Relaxed structures from a DFT study of interstitial H in amorphous In-Ga oxide (In:Ga = 1:5)

They can include metastable forms and reference structures, such as a clean host or a free molecule. Learned potentials proposed many of the starting structures, and made any amorphous part.

A periodic cell (Ga60HIn12O108, charge -1), relaxed in r2SCAN:
181
Lattice="13.0567 0 0 0 13.0567 0 0 0 13.0567" pbc="T T T"
O 4.861 10.458 0.017
Ga 11.431 1.1 0.141
O 12.473 10.243 0.197
O 8.996 11.496 0.197
O 12.599 2.53 0.255
Ga 9.593 5.295 0.382
In 0.965 11.612 0.369
In 6.961 10.437 0.52
O 6.06 5.522 0.568
O 1.593 0.546 0.725
O 4.348 0.486 0.782
Ga 6.253 1.023 0.775
Ga 12.203 4.239 0.792
O 12.845 7.425 0.899
O 9.859 8.606 0.964
Ga 2.313 4.035 1.18
O 3.339 5.511 1.22
O 6.603 12.29 1.323
Ga 3.024 8.777 1.468
O 0.66 4.846 1.586
O 10.825 0.39 1.695
O 2.236 10.38 1.705
Ga 2.954 1.064 1.81
O 10.694 4.516 1.816
O 4.564 7.825 1.827
O 8.643 6.194 1.872
In 11.589 9.296 1.881
Ga 9.369 12.083 1.945
Ga 6.79 5.53 2.247
O 7.305 9.136 2.218
O 2.981 2.796 2.361
Ga 0.538 6.65 2.362
Ga 8.783 7.992 2.351
O 6.645 1.534 2.532
O 2.103 7.605 2.631
O 0.317 11.845 2.623
O 10.72 11.04 2.715
O 7.697 4.032 2.883
Ga 3.467 6.356 2.884
Ga 5.812 8.39 3.063
Ga 11.795 12.619 3.102
Ga 7.314 12.857 3.106
Ga 1.166 10.338 3.239
O 5.21 4.615 3.336
O 13.002 8.922 3.38
O 2.738 0.331 3.534
In 9.568 4.577 3.526
O 6.645 6.814 3.607
O 10.065 8.152 3.64
Ga 6.344 3.002 3.669
O 2.395 4.999 3.708
O 12.662 1.204 3.849
O 5.732 12.249 3.921
O 13.014 6.244 4.069
O 4.837 9.488 4.122
Ga 3.484 3.534 4.181
H 9.629 0.107 4.359
Ga 4.41 0.372 4.398
Ga 1.337 1.105 4.537
O 4.781 2.146 4.477
O 4.099 7.039 4.517
O 9.85 2.708 4.555
O 2.199 10.204 4.691
O 10.534 12.929 4.665
Ga 0.92 4.652 4.815
Ga 5.405 5.758 4.929
Ga 11.558 2.158 4.992
O 1.842 2.821 5
O 7.934 0.585 5.077
O 12.235 3.926 5.062
Ga 13.005 7.84 5.067
Ga 3.281 8.643 5.205
Ga 5.22 10.896 5.228
Ga 10.083 8.791 5.326
O 6.954 3.332 5.473
O 9.641 5.416 5.467
Ga 8.442 2.253 5.679
O 4.354 4.413 5.759
O 1.64 7.818 5.844
O 11.862 9.146 5.783
O 9.317 10.383 5.814
O 4.2 12.458 5.935
O 1.053 13.025 5.972
O 6.806 10.907 6.15
Ga 10.133 11.974 6.237
Ga 11.317 5.024 6.308
O 6.511 6.289 6.327
In 2.335 11.409 6.446
O 3.956 9.904 6.466
O 1.588 4.939 6.574
Ga 8.343 6.129 6.627
O 12.114 6.647 6.646
O 8.861 7.95 6.552
O 11.47 1.409 6.698
Ga 5.287 3.075 6.674
In 7.012 12.848 6.828
Ga 7.88 9.594 7.002
O 3.62 2.284 7.229
Ga 2.088 6.625 7.192
O 11.662 11.766 7.218
Ga 12.961 0.441 7.363
Ga 2.167 3.361 7.389
O 3.784 7.185 7.361
Ga 12.31 10.045 7.37
O 6.112 1.523 7.456
O 8.896 2.435 7.502
O 9.007 12.698 7.547
Ga 5.558 7.206 7.643
O 6.284 8.887 7.714
O 1.006 10.296 7.679
O 0.756 2.248 7.779
O 11.293 4.151 7.868
Ga 10.698 2.472 8.096
O 8.353 5.107 8.174
O 5.872 3.975 8.313
In 4.301 0.693 8.403
In 4.613 10.144 8.393
O 3.106 12.046 8.41
Ga 7.606 3.309 8.547
Ga 12.197 7.042 8.485
O 11.497 8.797 8.546
O 8.92 10.128 8.544
O 5.791 12.061 8.525
O 0.968 6.658 8.733
O 0.382 12.93 9.043
Ga 9.251 11.84 9.139
O 2.483 4.1 9.223
O 5.856 6.773 9.389
Ga 9.842 8.8 9.443
O 11.598 1.697 9.542
Ga 0.253 2.45 9.522
In 1.62 11.129 9.599
O 10.957 6.365 9.681
O 3.041 9.579 9.684
Ga 5.507 5.018 9.801
O 8.307 7.818 9.82
Ga 1.413 5.393 10.032
O 7.575 2.267 10.143
In 8.747 5.8 10.118
O 4.487 1.945 10.156
O 13.029 4.189 10.232
O 5.736 9.897 10.259
Ga 6.253 11.65 10.264
O 9.792 3.86 10.351
O 7.964 12.107 10.441
Ga 12.141 12.767 10.357
O 10.399 12.249 10.468
Ga 11.368 4.8 10.62
Ga 6.588 8.216 10.645
O 12.873 10.987 10.589
O 1.587 1.863 10.66
Ga 3.155 3.106 10.813
O 7.006 4.817 10.87
Ga 6.051 1.573 11.148
O 4.293 4.639 11.124
O 0.011 8.116 11.086
O 10.364 9.243 11.165
O 5.298 12.777 11.332
Ga 8.9 2.657 11.49
Ga 12.162 9.604 11.527
In 3.82 9.404 11.551
O 1.859 5.957 11.701
O 5.1 7.746 11.689
O 2.551 11.47 11.939
Ga 8.924 12.765 11.924
O 12.703 0.238 12.104
O 10.002 1.292 12.086
O 9.111 6.516 12.119
O 7.546 9.034 12.141
Ga 9.232 8.338 12.325
O 7.505 0.944 12.358
Ga 1.06 1.716 12.437
Ga 0.903 7.383 12.441
O 11.312 5.029 12.46
Ga 6.694 4.186 12.593
In 4.11 6.224 12.553
O 5.722 2.614 12.723
O 2.377 3.101 12.651
Ga 4.147 12.126 12.681
O 2.583 8.215 12.826
O 8.508 3.798 12.937

A periodic cell (Ga60HIn12O108, charge -1), relaxed in HSE06:
181
Lattice="13.0567 0 0 0 13.0567 0 0 0 13.0567" pbc="T T T"
Ga 11.425 1.099 0.132
O 12.503 10.253 0.198
O 8.987 11.508 0.191
O 12.588 2.527 0.267
Ga 9.586 5.3 0.393
In 1.002 11.603 0.391
In 6.968 10.437 0.529
O 6.053 5.511 0.571
O 1.594 0.546 0.712
O 4.355 0.488 0.787
Ga 6.261 1.02 0.778
Ga 12.188 4.228 0.815
O 12.864 7.428 0.901
O 9.876 8.604 0.966
Ga 2.313 4.047 1.169
O 3.329 5.529 1.206
O 6.601 12.285 1.324
Ga 3.009 8.761 1.473
O 0.654 4.842 1.582
O 10.832 0.388 1.687
O 2.242 10.368 1.725
Ga 2.953 1.078 1.792
O 10.683 4.526 1.835
O 4.553 7.831 1.845
O 8.627 6.203 1.864
In 11.602 9.307 1.866
Ga 9.378 12.087 1.936
Ga 6.783 5.533 2.25
O 7.302 9.127 2.213
O 2.977 2.806 2.34
Ga 8.787 7.995 2.343
Ga 0.538 6.636 2.358
O 6.667 1.536 2.528
O 2.096 7.594 2.631
O 0.321 11.84 2.631
O 10.731 11.04 2.689
O 7.69 4.042 2.896
Ga 3.466 6.356 2.885
Ga 5.812 8.392 3.065
Ga 11.796 12.616 3.094
Ga 7.318 12.855 3.101
Ga 1.164 10.335 3.247
O 5.211 4.615 3.334
O 12.993 8.93 3.378
O 2.736 0.343 3.512
In 9.554 4.554 3.535
O 6.625 6.813 3.607
O 10.043 8.152 3.647
Ga 6.338 2.998 3.669
O 2.402 4.993 3.704
O 12.658 1.196 3.853
O 5.747 12.251 3.929
O 13.027 6.243 4.069
O 4.846 9.481 4.137
Ga 3.486 3.525 4.174
H 9.633 0.09 4.353
Ga 4.406 0.36 4.376
O 4.771 2.133 4.438
Ga 1.338 1.101 4.526
O 4.087 7.036 4.526
O 9.852 2.707 4.576
O 2.195 10.195 4.697
O 10.532 12.904 4.657
Ga 0.932 4.644 4.816
Ga 5.397 5.757 4.929
Ga 11.566 2.164 4.988
O 1.839 2.817 4.974
O 7.953 0.568 5.093
O 12.242 3.928 5.056
Ga 13.01 7.837 5.061
Ga 3.28 8.646 5.206
Ga 5.217 10.895 5.229
Ga 10.071 8.788 5.325
O 6.949 3.297 5.471
O 9.633 5.413 5.46
Ga 8.441 2.235 5.689
O 4.373 4.392 5.748
O 1.64 7.817 5.85
O 11.852 9.122 5.784
O 9.304 10.373 5.817
O 4.171 12.427 5.891
O 1.061 13.031 5.969
O 6.791 10.903 6.17
Ga 10.123 11.963 6.231
Ga 11.313 5.022 6.292
O 6.507 6.28 6.331
In 2.332 11.405 6.439
O 8.851 7.948 6.55
O 3.947 9.892 6.478
O 1.603 4.933 6.57
Ga 8.339 6.132 6.623
O 12.111 6.635 6.645
O 11.482 1.408 6.687
Ga 5.296 3.069 6.687
In 7.013 12.837 6.827
Ga 7.876 9.589 7.01
O 3.618 2.303 7.248
Ga 2.086 6.622 7.192
O 11.652 11.75 7.201
Ga 12.975 0.454 7.355
O 6.063 1.475 7.421
Ga 2.168 3.37 7.414
O 3.783 7.141 7.403
Ga 12.301 10.038 7.358
O 8.893 2.436 7.512
O 9 12.687 7.544
Ga 5.557 7.201 7.65
O 6.278 8.88 7.714
O 0.995 10.302 7.665
O 0.755 2.259 7.788
O 11.276 4.144 7.842
Ga 10.706 2.466 8.077
O 8.366 5.131 8.187
O 5.904 3.952 8.323
In 4.289 0.698 8.407
In 4.625 10.15 8.389
O 3.083 12.073 8.387
Ga 12.187 7.031 8.476
O 11.495 8.789 8.539
O 8.927 10.126 8.545
O 5.77 12.052 8.532
Ga 7.653 3.349 8.577
O 0.957 6.65 8.726
O 0.363 12.926 9.03
Ga 9.248 11.841 9.137
O 2.467 4.102 9.24
O 5.882 6.765 9.39
O 11.594 1.712 9.531
Ga 0.24 2.468 9.526
Ga 9.852 8.811 9.453
In 1.61 11.134 9.565
O 10.962 6.363 9.688
O 3.061 9.633 9.694
Ga 5.526 5.015 9.8
O 8.321 7.832 9.848
Ga 1.403 5.402 10.036
In 8.752 5.821 10.132
O 4.479 1.939 10.161
O 7.579 2.282 10.155
O 13.016 4.206 10.233
O 5.748 9.895 10.256
Ga 6.249 11.651 10.264
O 9.785 3.883 10.367
O 7.96 12.108 10.434
Ga 12.141 12.769 10.356
O 10.398 12.26 10.456
Ga 11.362 4.813 10.644
O 12.89 10.998 10.59
O 1.567 1.878 10.663
Ga 6.59 8.224 10.659
Ga 3.151 3.106 10.813
O 7.018 4.822 10.876
Ga 6.05 1.577 11.149
O 4.3 4.64 11.111
O 0.019 8.13 11.097
O 10.381 9.246 11.172
O 5.301 12.783 11.327
Ga 8.903 2.67 11.495
Ga 12.18 9.619 11.53
In 3.826 9.414 11.556
O 1.868 5.976 11.692
O 5.085 7.745 11.677
Ga 8.911 12.771 11.918
O 2.571 11.468 11.977
O 12.692 0.26 12.09
O 9.986 1.296 12.091
O 9.132 6.523 12.124
O 7.551 9.028 12.161
Ga 9.241 8.345 12.326
O 7.494 0.938 12.357
Ga 1.046 1.719 12.435
Ga 0.915 7.395 12.442
O 11.305 5.018 12.483
In 4.117 6.214 12.54
O 2.367 3.107 12.643
Ga 6.697 4.186 12.594
O 5.735 2.614 12.72
Ga 4.169 12.129 12.686
O 2.584 8.238 12.823
O 8.506 3.804 12.941
O 4.892 10.464 13.05

A periodic cell (Ga60HIn12O108, charge -1), relaxed in r2SCAN:
181
Lattice="13.0567 0 0 0 13.0567 0 0 0 13.0567" pbc="T T T"
Ga 11.397 1.082 0.135
O 12.441 10.258 0.16
O 8.87 11.526 0.201
O 12.562 2.524 0.254
Ga 9.582 5.29 0.387
In 6.982 10.329 0.431
In 0.949 11.613 0.354
O 6.06 5.518 0.586
O 1.611 0.542 0.7
O 4.38 0.469 0.772
Ga 6.265 1.054 0.821
Ga 12.194 4.221 0.845
O 12.835 7.451 0.893
O 9.844 8.61 0.912
Ga 2.299 4.065 1.217
O 3.335 5.532 1.242
O 6.463 12.164 1.327
Ga 3.018 8.812 1.462
O 0.646 4.868 1.608
O 10.798 0.359 1.683
O 2.228 10.409 1.706
Ga 2.965 1.082 1.772
O 10.666 4.486 1.834
O 8.619 6.204 1.815
O 4.552 7.845 1.796
In 11.552 9.336 1.859
Ga 9.322 12.129 1.948
H 5.807 11.997 2.035
O 7.289 9.12 2.178
Ga 6.82 5.529 2.253
Ga 8.781 7.987 2.307
O 3.007 2.804 2.354
Ga 0.497 6.702 2.382
O 6.686 1.53 2.56
O 2.084 7.644 2.627
O 0.233 11.788 2.581
O 10.613 11.026 2.712
O 7.722 4.042 2.928
Ga 3.42 6.382 2.896
Ga 5.797 8.386 3.046
Ga 1.124 10.319 3.221
Ga 11.742 12.585 3.154
O 5.222 4.6 3.359
O 12.959 8.897 3.363
Ga 7.515 13.023 3.392
O 2.756 0.34 3.493
In 9.624 4.486 3.578
O 6.632 6.821 3.597
O 10.056 8.138 3.596
O 12.715 1.268 3.714
Ga 6.363 3.024 3.71
O 2.382 5.004 3.71
O 5.749 12.26 3.787
O 12.99 6.229 4.072
O 4.821 9.515 4.077
Ga 3.497 3.553 4.181
Ga 4.434 0.39 4.345
Ga 1.337 1.151 4.458
O 4.802 2.159 4.488
O 4.095 7.067 4.5
O 9.82 2.631 4.606
O 2.178 10.235 4.662
Ga 0.884 4.592 4.801
O 10.825 12.962 4.763
Ga 5.394 5.774 4.919
Ga 11.476 1.876 4.974
O 1.873 2.832 4.988
O 12.21 3.827 5.042
O 7.73 0.673 5.141
Ga 12.944 7.822 5.087
Ga 3.251 8.668 5.196
Ga 5.213 10.921 5.178
Ga 10.039 8.804 5.274
O 6.952 3.364 5.529
O 9.65 5.376 5.479
O 9.235 10.392 5.699
Ga 8.435 2.266 5.758
O 4.335 4.432 5.776
O 1.604 7.852 5.818
O 11.809 9.157 5.777
O 4.239 12.478 5.876
O 1.073 0.067 5.959
O 6.762 10.949 6.139
Ga 10.092 11.992 6.124
Ga 11.347 4.957 6.275
O 6.5 6.284 6.315
O 3.921 9.947 6.432
In 2.313 11.457 6.398
O 8.836 7.942 6.506
O 1.593 4.963 6.557
Ga 8.339 6.107 6.621
O 12.109 6.617 6.613
Ga 5.294 3.116 6.699
O 11.56 1.44 6.802
Ga 7.86 9.609 6.947
In 6.939 12.863 6.919
Ga 2.063 6.661 7.155
O 3.651 2.299 7.262
O 3.759 7.235 7.309
Ga 0.124 0.73 7.398
Ga 2.277 3.481 7.441
Ga 12.192 10.037 7.405
O 8.94 12.735 7.433
O 6.199 1.63 7.604
O 8.924 2.428 7.56
Ga 5.535 7.209 7.608
O 6.256 8.89 7.649
O 0.898 10.382 7.594
O 11.176 11.541 7.594
O 0.851 2.403 7.876
O 11.334 4.188 7.894
Ga 10.721 2.519 8.149
O 8.312 5.05 8.141
O 5.818 4.02 8.347
In 4.614 10.151 8.349
O 3.047 12.113 8.351
In 4.269 0.737 8.512
Ga 7.494 3.181 8.538
Ga 12.163 6.99 8.452
O 11.461 8.727 8.542
O 8.834 10.115 8.521
O 5.706 12.092 8.515
O 0.957 6.693 8.706
Ga 9.486 11.814 8.937
O 0.37 12.943 8.986
O 2.545 4.198 9.265
O 5.792 6.802 9.368
Ga 9.79 8.796 9.392
In 1.581 11.133 9.513
O 11.649 1.767 9.608
Ga 0.257 2.59 9.6
O 3.031 9.614 9.629
O 10.944 6.363 9.691
Ga 5.489 5.053 9.832
O 8.287 7.774 9.759
Ga 1.45 5.498 10.043
In 8.753 5.761 10.05
O 4.478 1.987 10.23
O 7.565 2.271 10.218
O 5.752 9.903 10.209
Ga 6.331 11.643 10.205
O 0.005 4.304 10.288
O 8.032 12.146 10.271
Ga 12.153 12.814 10.325
O 9.854 3.862 10.35
O 10.418 12.277 10.443
Ga 6.575 8.204 10.582
O 12.879 11.016 10.568
O 1.591 1.919 10.679
Ga 11.383 4.867 10.69
Ga 3.159 3.167 10.884
O 7.004 4.855 10.872
O 0.015 8.13 11.081
O 10.351 9.248 11.113
Ga 6.051 1.539 11.198
O 4.328 4.661 11.205
O 5.268 12.75 11.225
Ga 8.951 2.698 11.471
In 3.801 9.425 11.507
Ga 12.149 9.62 11.48
O 1.9 6.018 11.717
O 5.094 7.779 11.673
Ga 8.908 12.721 11.821
O 2.551 11.471 11.928
O 12.696 0.258 12.093
O 9.933 1.273 12.105
O 9.141 6.472 12.066
O 7.576 8.976 12.061
Ga 9.266 8.284 12.266
O 7.404 0.774 12.403
Ga 1.036 1.73 12.449
O 11.32 5.045 12.52
Ga 0.906 7.424 12.453
Ga 6.691 4.203 12.579
In 4.143 6.277 12.608
Ga 4.156 12.133 12.612
O 2.356 3.122 12.691
O 5.756 2.613 12.763
O 2.575 8.276 12.819
O 8.504 3.789 12.93
O 4.881 10.464 13.021

A periodic cell (Ga60HIn12O108, charge -1), relaxed in HSE06:
181
Lattice="13.0567 0 0 0 13.0567 0 0 0 13.0567" pbc="T T T"
Ga 11.393 1.081 0.132
O 12.475 10.271 0.164
O 8.861 11.535 0.189
O 12.555 2.521 0.278
Ga 9.576 5.298 0.407
In 6.988 10.338 0.439
In 0.991 11.605 0.379
O 6.05 5.503 0.587
O 1.612 0.547 0.688
O 4.39 0.481 0.768
Ga 6.276 1.062 0.813
Ga 12.179 4.21 0.875
O 12.858 7.454 0.899
O 9.86 8.623 0.918
Ga 2.296 4.078 1.206
O 3.318 5.556 1.229
O 6.46 12.173 1.315
Ga 3.005 8.795 1.471
O 0.638 4.864 1.612
O 10.799 0.358 1.678
Ga 2.968 1.103 1.749
O 2.232 10.395 1.729
O 8.591 6.228 1.794
O 4.541 7.842 1.813
In 11.566 9.35 1.847
O 10.657 4.508 1.866
Ga 9.326 12.13 1.933
H 5.835 12.015 2.048
O 7.285 9.123 2.174
O 3.005 2.818 2.331
Ga 6.815 5.539 2.256
Ga 8.783 7.998 2.299
Ga 0.502 6.692 2.384
O 6.715 1.543 2.548
O 2.084 7.637 2.643
O 0.235 11.787 2.585
O 10.621 11.028 2.689
O 7.721 4.063 2.949
Ga 3.426 6.379 2.902
Ga 5.796 8.391 3.04
Ga 11.739 12.583 3.145
Ga 1.112 10.316 3.225
O 5.228 4.608 3.353
O 12.948 8.902 3.363
Ga 7.523 13.031 3.387
O 2.751 0.353 3.462
In 9.618 4.446 3.603
O 6.612 6.827 3.6
O 10.035 8.139 3.601
O 12.707 1.259 3.716
Ga 6.357 3.025 3.707
O 2.394 5.002 3.711
O 5.76 12.262 3.773
O 13.006 6.23 4.078
O 4.803 9.515 4.06
Ga 3.499 3.544 4.178
Ga 4.425 0.376 4.314
Ga 1.336 1.147 4.439
O 4.791 2.142 4.436
O 4.083 7.064 4.525
O 9.816 2.618 4.64
O 2.158 10.231 4.666
Ga 0.893 4.582 4.8
O 10.829 12.946 4.762
Ga 5.391 5.77 4.922
Ga 11.473 1.859 4.972
O 1.865 2.829 4.951
O 12.212 3.828 5.039
O 7.761 0.631 5.145
Ga 12.951 7.815 5.094
Ga 3.233 8.681 5.164
Ga 5.198 10.91 5.159
Ga 10.032 8.81 5.266
O 6.946 3.316 5.527
O 9.648 5.369 5.48
O 9.223 10.389 5.694
Ga 8.419 2.229 5.778
O 4.369 4.403 5.764
O 1.611 7.851 5.832
O 11.802 9.137 5.78
O 4.198 12.43 5.812
O 1.084 0.078 5.95
O 6.742 10.919 6.124
Ga 10.075 11.988 6.116
Ga 11.352 4.953 6.268
O 6.507 6.26 6.324
O 3.907 9.916 6.436
In 2.307 11.451 6.39
O 8.832 7.945 6.496
O 1.605 4.961 6.552
Ga 8.348 6.121 6.611
O 12.108 6.609 6.62
Ga 5.306 3.088 6.718
O 11.572 1.431 6.794
Ga 7.854 9.597 6.944
In 6.924 12.818 6.906
Ga 2.064 6.657 7.165
O 3.629 2.336 7.283
Ga 0.147 0.746 7.39
O 3.763 7.148 7.426
Ga 12.176 10.033 7.399
O 8.922 12.733 7.424
O 6.072 1.513 7.519
Ga 2.265 3.5 7.476
O 8.913 2.439 7.576
Ga 5.543 7.184 7.623
O 6.253 8.867 7.64
O 0.877 10.396 7.581
O 11.146 11.521 7.584
O 0.834 2.422 7.885
O 11.312 4.179 7.878
Ga 10.735 2.505 8.127
O 8.354 5.111 8.173
In 4.625 10.118 8.339
O 3.007 12.159 8.317
O 5.887 3.971 8.361
In 4.261 0.737 8.485
Ga 12.154 6.984 8.455
O 11.452 8.72 8.539
O 8.83 10.117 8.511
O 5.681 12.034 8.505
Ga 7.623 3.329 8.608
O 0.943 6.68 8.707
Ga 9.474 11.821 8.926
O 0.345 12.951 8.974
O 2.526 4.199 9.289
O 5.854 6.777 9.375
Ga 9.796 8.829 9.405
In 1.569 11.153 9.476
O 11.637 1.784 9.604
Ga 0.244 2.597 9.609
O 3.046 9.681 9.641
O 10.959 6.355 9.709
Ga 5.516 5.037 9.829
O 8.306 7.805 9.798
Ga 1.439 5.504 10.054
In 8.777 5.812 10.095
O 4.469 1.97 10.223
O 7.583 2.292 10.217
O 5.76 9.885 10.207
Ga 6.321 11.631 10.192
O 13.053 4.31 10.3
O 8.023 12.134 10.265
Ga 12.146 12.821 10.325
O 9.834 3.889 10.372
O 10.409 12.294 10.423
Ga 6.575 8.205 10.604
O 12.893 11.032 10.563
O 1.574 1.926 10.685
Ga 11.378 4.864 10.715
Ga 3.159 3.156 10.878
O 7.033 4.849 10.871
O 0.02 8.147 11.094
O 10.366 9.267 11.123
Ga 6.056 1.544 11.179
O 4.341 4.654 11.187
O 5.286 12.752 11.218
Ga 8.951 2.705 11.487
In 3.801 9.438 11.513
Ga 12.168 9.643 11.485
O 1.909 6.041 11.712
O 5.065 7.77 11.653
Ga 8.898 12.728 11.807
O 2.576 11.472 11.971
O 12.683 0.282 12.081
O 9.927 1.276 12.11
O 9.173 6.493 12.086
O 7.571 8.961 12.093
Ga 9.275 8.306 12.273
O 7.406 0.784 12.389
Ga 1.023 1.734 12.45
O 11.307 5.02 12.544
Ga 0.917 7.44 12.456
Ga 6.698 4.203 12.58
In 4.146 6.257 12.591
Ga 4.187 12.14 12.613
O 5.772 2.614 12.745
O 2.346 3.132 12.68
O 2.57 8.306 12.82
O 8.505 3.798 12.943
O 4.913 10.47 12.995
